Relaxed structures from a DFT study of the reaction 2 P (top layer) → P2(g) + a dimer vacancy (desorption of a group V dimer) at the two atoms of one dimer (bare P and bare P) on clean GaAs(001)-β2(2×4)

They can include metastable forms and reference structures, such as a clean host or a free molecule. Learned potentials proposed many of the starting structures, and made any amorphous part.

A slab (As54Ga44H24P2), relaxed in r2SCAN+rVV10 with the first 56 atoms held:
124
Lattice="15.9741 0 0 0 15.9741 0 0 0 22.5" pbc="T T F"
H 0.833 0 6
H 3.16 0 6
H 7.154 0 6
H 8.82 0 6
H 11.147 0 6
H 15.141 0 6
H 3.16 3.994 6
H 4.827 3.994 6
H 7.154 3.994 6
H 11.147 3.994 6
H 12.814 3.994 6
H 15.141 3.994 6
H 0.833 7.987 6
H 3.16 7.987 6
H 7.154 7.987 6
H 8.82 7.987 6
H 11.147 7.987 6
H 15.141 7.987 6
H 3.16 11.981 6
H 4.827 11.981 6
H 7.154 11.981 6
H 11.147 11.981 6
H 12.814 11.981 6
H 15.141 11.981 6
As 1.997 0 6.994
As 5.99 0 6.994
As 9.984 0 6.994
As 13.977 0 6.994
As 1.997 3.994 6.994
As 5.99 3.994 6.994
As 9.984 3.994 6.994
As 13.977 3.994 6.994
As 1.997 7.987 6.994
As 5.99 7.987 6.994
As 9.984 7.987 6.994
As 13.977 7.987 6.994
As 1.997 11.981 6.994
As 5.99 11.981 6.994
As 9.984 11.981 6.994
As 13.977 11.981 6.994
Ga 1.997 1.997 8.406
Ga 5.99 1.997 8.406
Ga 9.984 1.997 8.406
Ga 13.977 1.997 8.406
Ga 1.997 5.99 8.406
Ga 5.99 5.99 8.406
Ga 9.984 5.99 8.406
Ga 13.977 5.99 8.406
Ga 1.997 9.984 8.406
Ga 5.99 9.984 8.406
Ga 9.984 9.984 8.406
Ga 13.977 9.984 8.406
Ga 1.997 13.977 8.406
Ga 5.99 13.977 8.406
Ga 9.984 13.977 8.406
Ga 13.977 13.977 8.406
As 4.016 2.009 9.812
As 11.97 1.966 9.766
As 0.047 2.076 9.76
As 8.005 2.075 9.806
As 8.005 5.904 9.803
As 4.013 5.975 9.807
As 4.012 9.998 9.805
As 11.972 9.953 9.761
As 0.048 10.062 9.76
As 8.005 10.068 9.801
As 8.005 13.897 9.808
As 4.017 13.964 9.814
As 12.048 5.99 9.905
As 15.956 5.953 9.898
As 15.956 13.939 9.898
As 12.045 13.977 9.91
Ga 8.056 -0.001 11.078
Ga 4.058 7.987 11.143
Ga 8.054 7.987 11.059
Ga 4.079 0 11.158
Ga 12.329 0.075 11.236
Ga 15.786 0.104 11.162
Ga 12.345 8.061 11.223
Ga 15.789 8.091 11.164
Ga 12.2 3.892 11.281
Ga 4.106 3.994 11.294
Ga 12.199 11.873 11.281
Ga 4.106 11.976 11.294
Ga 15.921 3.922 11.351
Ga 8.052 3.989 11.351
Ga 15.921 11.907 11.35
Ga 8.052 11.98 11.35
As 10.145 0.005 12.433
As 6.073 7.985 12.43
As 10.157 7.992 12.398
As 1.951 0.011 12.45
As 1.949 7.998 12.459
As 6.087 15.972 12.471
As 14.079 0.734 12.818
As 14.038 3.272 12.817
As 2.093 3.99 12.765
As 10.074 3.994 12.792
As 14.08 8.721 12.818
As 14.039 11.258 12.817
As 2.093 11.974 12.765
As 10.073 11.959 12.791
As 6.071 3.998 12.852
As 6.071 11.968 12.852
Ga 9.455 1.849 13.828
Ga 2.682 1.85 13.822
Ga 2.687 6.14 13.804
Ga 9.43 6.161 13.773
Ga 2.697 9.837 13.823
Ga 9.422 9.805 13.79
Ga 2.672 14.127 13.803
Ga 9.464 14.118 13.811
Ga 6.079 1.792 14.11
Ga 6.095 6.215 14.089
Ga 6.096 9.749 14.094
Ga 6.078 14.173 14.105
P 8.012 6.847 15.445
P 8.008 9.106 15.456
As 4.132 1.247 15.613
As 8.018 1.244 15.63
As 4.149 6.726 15.596
As 4.157 9.235 15.609
As 4.124 14.713 15.6
As 8.023 14.709 15.618

A slab (As54Ga44H24), relaxed in r2SCAN+rVV10 with the first 56 atoms held:
122
Lattice="15.9741 0 0 0 15.9741 0 0 0 22.5" pbc="T T F"
H 0.833 0 6
H 3.16 0 6
H 7.154 0 6
H 8.82 0 6
H 11.147 0 6
H 15.141 0 6
H 3.16 3.994 6
H 4.827 3.994 6
H 7.154 3.994 6
H 11.147 3.994 6
H 12.814 3.994 6
H 15.141 3.994 6
H 0.833 7.987 6
H 3.16 7.987 6
H 7.154 7.987 6
H 8.82 7.987 6
H 11.147 7.987 6
H 15.141 7.987 6
H 3.16 11.981 6
H 4.827 11.981 6
H 7.154 11.981 6
H 11.147 11.981 6
H 12.814 11.981 6
H 15.141 11.981 6
As 1.997 0 6.994
As 5.99 0 6.994
As 9.984 0 6.994
As 13.977 0 6.994
As 1.997 3.994 6.994
As 5.99 3.994 6.994
As 9.984 3.994 6.994
As 13.977 3.994 6.994
As 1.997 7.987 6.994
As 5.99 7.987 6.994
As 9.984 7.987 6.994
As 13.977 7.987 6.994
As 1.997 11.981 6.994
As 5.99 11.981 6.994
As 9.984 11.981 6.994
As 13.977 11.981 6.994
Ga 1.997 1.997 8.406
Ga 5.99 1.997 8.406
Ga 9.984 1.997 8.406
Ga 13.977 1.997 8.406
Ga 1.997 5.99 8.406
Ga 5.99 5.99 8.406
Ga 9.984 5.99 8.406
Ga 13.977 5.99 8.406
Ga 1.997 9.984 8.406
Ga 5.99 9.984 8.406
Ga 9.984 9.984 8.406
Ga 13.977 9.984 8.406
Ga 1.997 13.977 8.406
Ga 5.99 13.977 8.406
Ga 9.984 13.977 8.406
Ga 13.977 13.977 8.406
As 4.004 1.992 9.789
As 11.971 1.973 9.762
As 0.051 2.085 9.767
As 8.008 2.056 9.78
As 8.015 5.897 9.796
As 4.011 5.986 9.812
As 11.956 9.921 9.792
As 0.053 10.047 9.777
As 4.01 9.987 9.809
As 8.015 10.075 9.792
As 8.008 13.917 9.781
As 4.005 13.982 9.791
As 12.028 6.016 9.939
As 15.963 5.963 9.916
As 15.96 13.93 9.906
As 12.044 13.971 9.905
Ga 8.128 7.987 11.04
Ga 8.065 0 11.071
Ga 4.064 0 11.153
Ga 12.332 0.074 11.219
Ga 15.783 0.105 11.159
Ga 4.069 3.972 11.248
Ga 4.075 7.987 11.178
Ga 15.781 8.091 11.214
Ga 4.069 11.998 11.245
Ga 8.081 3.946 11.308
Ga 12.176 3.9 11.285
Ga 12.175 11.865 11.284
Ga 8.08 12.023 11.306
Ga 15.912 3.933 11.367
Ga 12.215 8.065 11.364
Ga 15.913 11.892 11.367
As 6.082 -0.001 12.443
As 10.153 0.004 12.413
As 6.15 7.988 12.396
As 1.947 0.012 12.453
As 1.994 7.999 12.565
As 6.048 3.915 12.733
As 10.004 7.991 12.695
As 6.047 12.051 12.731
As 14.073 0.732 12.812
As 14.024 3.27 12.82
As 2.116 4.014 12.796
As 10.064 4.006 12.807
As 14.022 11.267 12.83
As 10.061 11.945 12.804
As 2.116 11.952 12.793
As 14.061 8.732 12.86
Ga 8.87 6.022 13.711
Ga 8.863 9.946 13.722
Ga 2.695 1.854 13.816
Ga 9.444 1.853 13.773
Ga 2.902 6.134 13.815
Ga 2.911 9.845 13.832
Ga 2.683 14.124 13.795
Ga 9.452 14.11 13.753
Ga 6.32 6.092 13.928
Ga 6.321 9.877 13.935
Ga 6.073 1.779 14.084
Ga 6.072 14.186 14.077
As 4.515 6.726 15.545
As 4.139 1.245 15.605
As 8.021 1.241 15.584
As 4.522 9.24 15.555
As 4.132 14.714 15.591
As 8.025 14.708 15.571

A molecule (P2), relaxed in r2SCAN+rVV10:
2
P2
P -0.07 -0.939 -0.066
P 0.07 0.939 0.066
